Relaxed structures from a DFT study of these cases:
- Cl in place of one Mo atom in the top plane of the Mo(100) surface
- Cl in place of one Mo atom 3.0 Å below the Mo(100) surface
- Cl in place of one Mo atom 4.6 Å below the Mo(100) surface

They can include metastable forms, forms that only their symmetry keeps from distorting, and reference structures, such as a clean host or a free molecule. Many lattices were held, and may come from another functional. Learned potentials proposed many of the starting structures, and made any amorphous part.

A slab (1 Cl and 55 Mo atoms), relaxed in rev-vdW-DF2 with the first 16 atoms held:
56
Lattice="8.9059 0 0 0 8.9059 0 0 0 22.9" pbc="T T F"
Mo 2.227 0 5.5
Mo 6.679 0 5.5
Mo 0 2.227 5.5
Mo 4.453 2.227 5.5
Mo 2.227 4.453 5.5
Mo 6.679 4.453 5.5
Mo 0 6.679 5.5
Mo 4.453 6.679 5.5
Mo 0 0 7.074
Mo 4.453 0 7.074
Mo 2.227 2.227 7.074
Mo 6.679 2.227 7.074
Mo 0 4.453 7.074
Mo 4.453 4.453 7.074
Mo 2.227 6.679 7.074
Mo 6.679 6.679 7.074
Mo -0.001 2.227 8.617
Mo 4.452 2.223 8.634
Mo 2.231 4.45 8.614
Mo 6.677 4.453 8.626
Mo 4.457 6.684 8.635
Mo 8.904 6.677 8.625
Mo 2.227 8.905 8.614
Mo 6.68 8.904 8.621
Mo 2.229 2.22 10.206
Mo 6.671 2.221 10.2
Mo 4.453 4.456 10.197
Mo 8.902 4.456 10.197
Mo 2.234 6.678 10.208
Mo 6.67 6.68 10.227
Mo 4.456 8.895 10.233
Mo 8.902 8.899 10.211
Mo 2.229 4.456 11.749
Mo 2.247 8.888 11.74
Mo 0.006 2.224 11.76
Mo 4.437 2.22 11.784
Mo 6.671 4.48 11.782
Mo 0.009 6.677 11.755
Mo 4.443 6.678 11.805
Mo 6.672 8.883 11.78
Mo 6.667 2.206 13.31
Mo 0.009 4.472 13.334
Mo 4.431 4.453 13.324
Mo 2.233 2.184 13.374
Mo 2.198 6.683 13.358
Mo 6.684 6.682 13.413
Mo 0.038 8.903 13.362
Mo 4.443 8.888 13.419
Mo 8.9 6.646 14.748
Mo 2.207 8.882 14.731
Mo 6.938 0.204 14.827
Mo 8.784 2.399 14.81
Mo 4.474 2.481 14.795
Mo 6.765 4.203 14.821
Mo 2.187 4.258 14.761
Cl 5.222 7.454 15.511

A slab (1 Cl and 55 Mo atoms), relaxed in rev-vdW-DF2 with the first 16 atoms held:
56
Lattice="8.9059 0 0 0 8.9059 0 0 0 22.9" pbc="T T F"
Mo 2.227 0 5.5
Mo 6.679 0 5.5
Mo 0 2.227 5.5
Mo 4.453 2.227 5.5
Mo 2.227 4.453 5.5
Mo 6.679 4.453 5.5
Mo 0 6.679 5.5
Mo 4.453 6.679 5.5
Mo 0 0 7.074
Mo 4.453 0 7.074
Mo 2.227 2.227 7.074
Mo 6.679 2.227 7.074
Mo 0 4.453 7.074
Mo 4.453 4.453 7.074
Mo 2.227 6.679 7.074
Mo 6.679 6.679 7.074
Mo 2.229 0.003 8.618
Mo 6.677 0.003 8.618
Mo 0 2.226 8.611
Mo 4.453 2.231 8.635
Mo 2.224 4.454 8.617
Mo 6.682 4.454 8.616
Mo 0 6.678 8.63
Mo 4.453 6.678 8.632
Mo 2.229 2.229 10.21
Mo 6.677 2.229 10.21
Mo 0 4.457 10.218
Mo 4.453 4.463 10.213
Mo 2.238 6.68 10.209
Mo 6.668 6.679 10.209
Mo 0 8.903 10.215
Mo 4.453 8.902 10.205
Mo 0 2.237 11.748
Mo 4.453 2.235 11.794
Mo 2.231 4.47 11.756
Mo 6.675 4.47 11.755
Mo 0 6.667 11.779
Mo 4.453 6.667 11.8
Mo 2.221 8.895 11.755
Mo 6.685 8.895 11.755
Mo 4.453 8.88 13.281
Mo 2.22 2.251 13.37
Mo 6.686 2.253 13.369
Mo 0 4.447 13.411
Mo 4.453 4.474 13.385
Mo 2.211 6.683 13.383
Mo 6.695 6.68 13.384
Mo 0 8.893 13.364
Mo 2.243 4.489 14.736
Mo 6.66 4.493 14.736
Mo 2.339 0.13 14.791
Mo 6.568 0.136 14.791
Mo 0.001 2.046 14.753
Mo 4.456 2.132 14.802
Mo 0.001 6.688 14.757
Cl 4.453 0.097 16.356

A slab (1 Cl and 55 Mo atoms), relaxed in rev-vdW-DF2 with the first 16 atoms held:
56
Lattice="8.9059 0 0 0 8.9059 0 0 0 22.9" pbc="T T F"
Mo 2.227 0 5.5
Mo 6.679 0 5.5
Mo 0 2.227 5.5
Mo 4.453 2.227 5.5
Mo 2.227 4.453 5.5
Mo 6.679 4.453 5.5
Mo 0 6.679 5.5
Mo 4.453 6.679 5.5
Mo 0 0 7.074
Mo 4.453 0 7.074
Mo 2.227 2.227 7.074
Mo 6.679 2.227 7.074
Mo 0 4.453 7.074
Mo 4.453 4.453 7.074
Mo 2.227 6.679 7.074
Mo 6.679 6.679 7.074
Mo -0.001 2.226 8.633
Mo 4.454 2.228 8.636
Mo 2.224 4.453 8.613
Mo 6.679 4.452 8.616
Mo 4.454 6.678 8.64
Mo 8.905 6.68 8.614
Mo 2.227 8.904 8.621
Mo 6.678 8.902 8.621
Mo -0.001 0.005 10.203
Mo 4.454 0.006 10.198
Mo 2.235 2.228 10.203
Mo 6.666 2.226 10.216
Mo 4.453 4.44 10.22
Mo 8.904 4.448 10.214
Mo 2.23 6.676 10.206
Mo 6.675 6.676 10.21
Mo 2.239 0.007 11.766
Mo 6.669 0.013 11.765
Mo 4.458 2.229 11.813
Mo 8.898 2.234 11.778
Mo 2.239 4.444 11.75
Mo 6.664 4.44 11.753
Mo 4.459 6.672 11.801
Mo 8.9 6.676 11.754
Mo 4.458 0.008 13.346
Mo 2.204 2.239 13.329
Mo 8.898 0.015 13.351
Mo 6.703 2.238 13.391
Mo 4.453 4.449 13.392
Mo 8.889 4.453 13.364
Mo 2.224 6.644 13.355
Mo 6.681 6.646 13.381
Mo 6.633 4.404 14.74
Mo 0.154 2.273 14.84
Mo 2.105 4.386 14.798
Mo 0.055 6.868 14.77
Mo 4.45 6.891 14.796
Mo 2.166 8.709 14.783
Mo 6.689 8.762 14.764
Cl 1.134 3.356 16.86

A slab (1 Cl and 55 Mo atoms), relaxed in rev-vdW-DF2 with the first 16 atoms held:
56
Lattice="8.9059 0 0 0 8.9059 0 0 0 22.9" pbc="T T F"
Mo 2.227 0 5.5
Mo 6.679 0 5.5
Mo 0 2.227 5.5
Mo 4.453 2.227 5.5
Mo 2.227 4.453 5.5
Mo 6.679 4.453 5.5
Mo 0 6.679 5.5
Mo 4.453 6.679 5.5
Mo 0 0 7.074
Mo 4.453 0 7.074
Mo 2.227 2.227 7.074
Mo 6.679 2.227 7.074
Mo 0 4.453 7.074
Mo 4.453 4.453 7.074
Mo 2.227 6.679 7.074
Mo 6.679 6.679 7.074
Mo 2.229 0.003 8.619
Mo 4.457 2.226 8.637
Mo 8.904 2.226 8.632
Mo 2.229 4.45 8.619
Mo 6.681 4.455 8.616
Mo 4.452 6.679 8.613
Mo 8.905 6.679 8.629
Mo 6.681 8.903 8.616
Mo 0.001 0.011 10.21
Mo 4.456 0.002 10.21
Mo 2.224 2.227 10.203
Mo 6.69 2.226 10.213
Mo 0.001 4.442 10.209
Mo 4.456 4.451 10.21
Mo 2.223 6.679 10.214
Mo 6.683 6.679 10.218
Mo 6.696 0.005 11.753
Mo 4.461 2.226 11.795
Mo 8.897 2.227 11.8
Mo 6.696 4.448 11.753
Mo 2.216 4.456 11.758
Mo 4.464 6.679 11.755
Mo 8.89 6.679 11.777
Mo 2.216 8.902 11.758
Mo 2.203 2.226 13.279
Mo 6.704 2.227 13.385
Mo 4.485 4.46 13.367
Mo 8.903 4.47 13.381
Mo 2.205 6.679 13.358
Mo 6.675 6.68 13.413
Mo 4.485 8.898 13.366
Mo 8.902 8.889 13.381
Mo 6.728 0.02 14.735
Mo 6.728 4.435 14.735
Mo 2.396 0.098 14.799
Mo 4.346 2.224 14.8
Mo 2.395 4.354 14.799
Mo 0.006 6.679 14.759
Mo 4.229 6.679 14.769
Cl 2.324 2.227 16.36

A slab (1 Cl and 55 Mo atoms), relaxed in rev-vdW-DF2 with the first 16 atoms held:
56
Lattice="8.9059 0 0 0 8.9059 0 0 0 22.9" pbc="T T F"
Mo 2.227 0 5.5
Mo 6.679 0 5.5
Mo 0 2.227 5.5
Mo 4.453 2.227 5.5
Mo 2.227 4.453 5.5
Mo 6.679 4.453 5.5
Mo 0 6.679 5.5
Mo 4.453 6.679 5.5
Mo 0 0 7.074
Mo 4.453 0 7.074
Mo 2.227 2.227 7.074
Mo 6.679 2.227 7.074
Mo 0 4.453 7.074
Mo 4.453 4.453 7.074
Mo 2.227 6.679 7.074
Mo 6.679 6.679 7.074
Mo 6.679 4.451 8.547
Mo 2.226 0 8.623
Mo 6.679 0.003 8.629
Mo 0.004 2.225 8.629
Mo 4.449 2.224 8.63
Mo 2.226 4.45 8.632
Mo 0.004 6.684 8.622
Mo 4.449 6.684 8.622
Mo 0.003 0.001 10.212
Mo 4.45 0.001 10.212
Mo 2.227 2.223 10.208
Mo 6.679 2.219 10.211
Mo 0.016 4.453 10.214
Mo 4.437 4.454 10.214
Mo 2.226 6.684 10.21
Mo 6.68 6.697 10.217
Cl 6.678 4.458 11.294
Mo 0.039 2.188 11.819
Mo 4.414 2.187 11.821
Mo 2.226 4.454 11.783
Mo 0.041 6.723 11.799
Mo 4.413 6.723 11.8
Mo 2.227 8.901 11.779
Mo 6.679 8.901 11.768
Mo 2.226 2.199 13.416
Mo 6.679 2.181 13.356
Mo 4.457 4.469 13.361
Mo 8.9 4.47 13.365
Mo 2.227 6.672 13.418
Mo 6.68 6.696 13.386
Mo 0.003 8.9 13.423
Mo 4.448 8.899 13.426
Mo 4.503 2.435 14.8
Mo 8.865 2.435 14.798
Mo 6.668 4.209 14.847
Mo 2.221 4.312 14.792
Mo 4.499 6.7 14.769
Mo 8.88 6.707 14.771
Mo 2.219 8.816 14.799
Mo 6.675 8.825 14.783

A slab (1 Cl and 55 Mo atoms), relaxed in rev-vdW-DF2 with the first 16 atoms held:
56
Lattice="8.9059 0 0 0 8.9059 0 0 0 22.9" pbc="T T F"
Mo 2.227 0 5.5
Mo 6.679 0 5.5
Mo 0 2.227 5.5
Mo 4.453 2.227 5.5
Mo 2.227 4.453 5.5
Mo 6.679 4.453 5.5
Mo 0 6.679 5.5
Mo 4.453 6.679 5.5
Mo 0 0 7.074
Mo 4.453 0 7.074
Mo 2.227 2.227 7.074
Mo 6.679 2.227 7.074
Mo 0 4.453 7.074
Mo 4.453 4.453 7.074
Mo 2.227 6.679 7.074
Mo 6.679 6.679 7.074
Mo 2.237 0 8.617
Mo 6.673 0 8.622
Mo 4.45 2.232 8.616
Mo 8.905 2.235 8.622
Mo 2.234 4.453 8.617
Mo 6.675 4.453 8.616
Mo 4.45 6.674 8.616
Mo 8.905 6.671 8.622
Mo 4.454 0 10.213
Mo 2.261 2.257 10.18
Mo 6.643 2.263 10.181
Mo 4.453 4.453 10.218
Mo 8.904 4.453 10.208
Mo 2.261 6.649 10.18
Mo 6.643 6.643 10.181
Cl 8.894 0 10.664
Mo 6.698 0 11.748
Mo 2.228 0 11.761
Mo 4.449 2.223 11.78
Mo 8.901 2.215 11.757
Mo 2.228 4.453 11.776
Mo 6.688 4.453 11.784
Mo 4.449 6.682 11.78
Mo 8.902 6.691 11.757
Mo 0.029 4.453 13.342
Mo 4.467 0 13.36
Mo 2.198 2.223 13.372
Mo 6.664 2.212 13.375
Mo 4.476 4.453 13.371
Mo 2.198 6.683 13.372
Mo 6.664 6.694 13.375
Mo 0.019 0 13.523
Mo 2.438 0 14.82
Mo 6.835 0 14.819
Mo 4.233 2.224 14.801
Mo 8.685 2.281 14.826
Mo 2.421 4.452 14.797
Mo 6.914 4.453 14.814
Mo 8.686 6.625 14.826
Mo 4.233 6.681 14.801

A slab (1 Cl and 55 Mo atoms), relaxed in rev-vdW-DF2 with the first 16 atoms held:
56
Lattice="8.9059 0 0 0 8.9059 0 0 0 22.9" pbc="T T F"
Mo 2.227 0 5.5
Mo 6.679 0 5.5
Mo 0 2.227 5.5
Mo 4.453 2.227 5.5
Mo 2.227 4.453 5.5
Mo 6.679 4.453 5.5
Mo 0 6.679 5.5
Mo 4.453 6.679 5.5
Mo 0 0 7.074
Mo 4.453 0 7.074
Mo 2.227 2.227 7.074
Mo 6.679 2.227 7.074
Mo 0 4.453 7.074
Mo 4.453 4.453 7.074
Mo 2.227 6.679 7.074
Mo 6.679 6.679 7.074
Mo 2.224 0.009 8.63
Mo 0.011 2.23 8.618
Mo 4.461 2.219 8.627
Mo 2.238 4.449 8.617
Mo 6.687 4.445 8.627
Mo 4.453 6.671 8.618
Mo 8.895 6.683 8.628
Mo 6.675 8.895 8.617
Mo 4.461 0.002 10.217
Mo 6.697 2.206 10.21
Mo 2.244 2.282 10.208
Mo 4.469 4.437 10.218
Mo 8.902 4.446 10.217
Mo 2.299 6.604 10.21
Mo 6.627 6.665 10.209
Cl 0.38 8.552 10.274
Mo 2.238 0 11.797
Mo 0.015 2.222 11.784
Mo 4.464 2.216 11.781
Mo 2.248 4.445 11.789
Mo 6.695 4.442 11.781
Mo 4.454 6.668 11.793
Mo 8.897 6.682 11.792
Mo 6.691 8.89 11.785
Mo 0.007 0.01 13.443
Mo 2.207 2.215 13.37
Mo 6.67 2.215 13.376
Mo 0.037 4.424 13.356
Mo 4.483 4.444 13.38
Mo 2.2 6.671 13.385
Mo 6.667 6.68 13.372
Mo 4.506 8.897 13.366
Mo 2.451 0.007 14.809
Mo 6.897 0.004 14.844
Mo 4.236 2.198 14.808
Mo 8.675 2.245 14.843
Mo 2.445 4.448 14.811
Mo 6.924 4.454 14.816
Mo 4.237 6.68 14.809
Mo 8.686 6.656 14.817
